Relaxed structures from a DFT study of SiHSiH adsorbed on Ru(10-15)

They can include metastable forms and reference structures, such as a clean host or a free molecule. Learned potentials proposed many of the starting structures, and made any amorphous part.

A slab (H2Ru80Si2), relaxed in rev-vdW-DF2 with the first 40 atoms held:
84
Lattice="12.5651 0 0 -1.1695 10.7792 0 0 0 22.5" pbc="T T F"
Ru 6.883 0.747 6
Ru 6.591 3.442 6
Ru 6.299 6.136 6
Ru 6.006 8.831 6
Ru 0.308 0.034 6.134
Ru 0.016 2.728 6.134
Ru -0.276 5.423 6.134
Ru -0.569 8.118 6.134
Ru 4.544 1.856 6.804
Ru 4.252 4.551 6.804
Ru 3.96 7.246 6.804
Ru 3.667 9.941 6.804
Ru 10.535 1.143 6.937
Ru 10.242 3.838 6.937
Ru 9.95 6.533 6.937
Ru 9.657 9.227 6.937
Ru 2.498 0.271 7.607
Ru 2.205 2.966 7.607
Ru 1.913 5.661 7.607
Ru 1.621 8.355 7.607
Ru 8.196 2.252 7.741
Ru 7.903 4.947 7.741
Ru 7.611 7.642 7.741
Ru 7.318 10.337 7.741
Ru 0.159 1.381 8.411
Ru -0.134 4.075 8.411
Ru -0.426 6.77 8.411
Ru -0.718 9.465 8.411
Ru 6.149 0.667 8.544
Ru 5.857 3.362 8.544
Ru 5.564 6.057 8.544
Ru 5.272 8.752 8.544
Ru 10.385 2.49 9.214
Ru 10.092 5.185 9.214
Ru 9.8 7.88 9.214
Ru 9.508 10.574 9.214
Ru 3.81 1.777 9.348
Ru 3.518 4.471 9.348
Ru 3.225 7.166 9.348
Ru 2.933 9.861 9.348
Ru 8.332 0.913 10.001
Ru 8.042 3.591 10.001
Ru 7.746 6.288 10.014
Ru 7.453 8.995 10.014
Ru 1.763 0.193 10.119
Ru 1.474 2.886 10.108
Ru 1.18 5.579 10.12
Ru 0.888 8.276 10.123
Ru 5.998 2.014 10.805
Ru 5.712 4.712 10.805
Ru 5.425 7.406 10.807
Ru 5.127 10.099 10.803
Ru 11.97 1.292 10.948
Ru 11.675 4 10.948
Ru 11.383 6.696 10.957
Ru 11.094 9.376 10.957
Ru 3.925 0.425 11.642
Ru 3.638 3.12 11.643
Ru 3.338 5.817 11.641
Ru 3.046 8.511 11.648
Ru 9.626 2.408 11.73
Ru 9.331 5.058 11.736
Ru 8.738 10.536 11.735
Ru 9.027 7.796 11.758
Ru 1.595 1.562 12.323
Ru 1.307 4.206 12.324
Ru 1.002 6.919 12.338
Ru 0.709 9.624 12.338
Ru 7.537 0.832 12.481
Ru 7.245 3.501 12.481
Ru 6.94 6.198 12.527
Ru 6.646 8.913 12.527
Ru 11.905 2.655 13.093
Ru 11.632 5.343 13.11
Ru 11.313 8.044 13.147
Ru 11.045 10.75 13.11
Ru 5.303 1.939 13.236
Ru 5.008 4.628 13.233
Ru 4.711 7.328 13.231
Ru 4.421 10.031 13.232
Si 9.501 6.388 13.762
Si 9.188 9.273 13.761
H 8.787 6.384 15.086
H 8.49 9.126 15.086

A slab (H2Ru80Si2), relaxed in rev-vdW-DF2 with the first 40 atoms held:
84
Lattice="12.5651 0 0 -1.1695 10.7792 0 0 0 22.5" pbc="T T F"
Ru 6.883 0.747 6
Ru 6.591 3.442 6
Ru 6.299 6.136 6
Ru 6.006 8.831 6
Ru 0.308 0.034 6.134
Ru 0.016 2.728 6.134
Ru -0.276 5.423 6.134
Ru -0.569 8.118 6.134
Ru 4.544 1.856 6.804
Ru 4.252 4.551 6.804
Ru 3.96 7.246 6.804
Ru 3.667 9.941 6.804
Ru 10.535 1.143 6.937
Ru 10.242 3.838 6.937
Ru 9.95 6.533 6.937
Ru 9.657 9.227 6.937
Ru 2.498 0.271 7.607
Ru 2.205 2.966 7.607
Ru 1.913 5.661 7.607
Ru 1.621 8.355 7.607
Ru 8.196 2.252 7.741
Ru 7.903 4.947 7.741
Ru 7.611 7.642 7.741
Ru 7.318 10.337 7.741
Ru 0.159 1.381 8.411
Ru -0.134 4.075 8.411
Ru -0.426 6.77 8.411
Ru -0.718 9.465 8.411
Ru 6.149 0.667 8.544
Ru 5.857 3.362 8.544
Ru 5.564 6.057 8.544
Ru 5.272 8.752 8.544
Ru 10.385 2.49 9.214
Ru 10.092 5.185 9.214
Ru 9.8 7.88 9.214
Ru 9.508 10.574 9.214
Ru 3.81 1.777 9.348
Ru 3.518 4.471 9.348
Ru 3.225 7.166 9.348
Ru 2.933 9.861 9.348
Ru 8.331 0.914 9.999
Ru 8.031 3.588 9.993
Ru 7.745 6.288 10.005
Ru 7.443 8.997 10.007
Ru 1.764 0.191 10.122
Ru 1.477 2.886 10.111
Ru 1.18 5.579 10.125
Ru 0.888 8.275 10.127
Ru 5.999 2.011 10.806
Ru 5.713 4.717 10.817
Ru 5.429 7.399 10.823
Ru 5.125 10.102 10.802
Ru 11.971 1.29 10.946
Ru 11.681 3.999 10.947
Ru 11.386 6.693 10.966
Ru 11.099 9.375 10.956
Ru 3.918 0.422 11.649
Ru 3.343 5.816 11.643
Ru 9.622 2.411 11.73
Ru 3.639 3.127 11.653
Ru 9.353 5.038 11.683
Ru 9.039 7.821 11.702
Ru 3.049 8.504 11.655
Ru 8.736 10.539 11.726
Ru 1.598 1.563 12.323
Ru 1.287 4.211 12.334
Ru 0.695 9.607 12.346
Ru 0.994 6.918 12.351
Ru 7.543 0.834 12.479
Ru 7.244 3.486 12.479
Ru 6.643 8.92 12.527
Ru 7 6.206 12.598
Ru 11.899 2.644 13.094
Ru 11.598 5.327 13.131
Ru 11.034 10.752 13.113
Ru 5.299 1.939 13.235
Ru 5.007 4.621 13.245
Ru 4.706 7.334 13.246
Ru 11.276 8.039 13.166
Ru 4.421 10.029 13.232
Si 9.409 6.385 13.659
Si 9.163 9.283 13.751
H 7.813 6.296 14.243
H 8.431 9.118 15.056
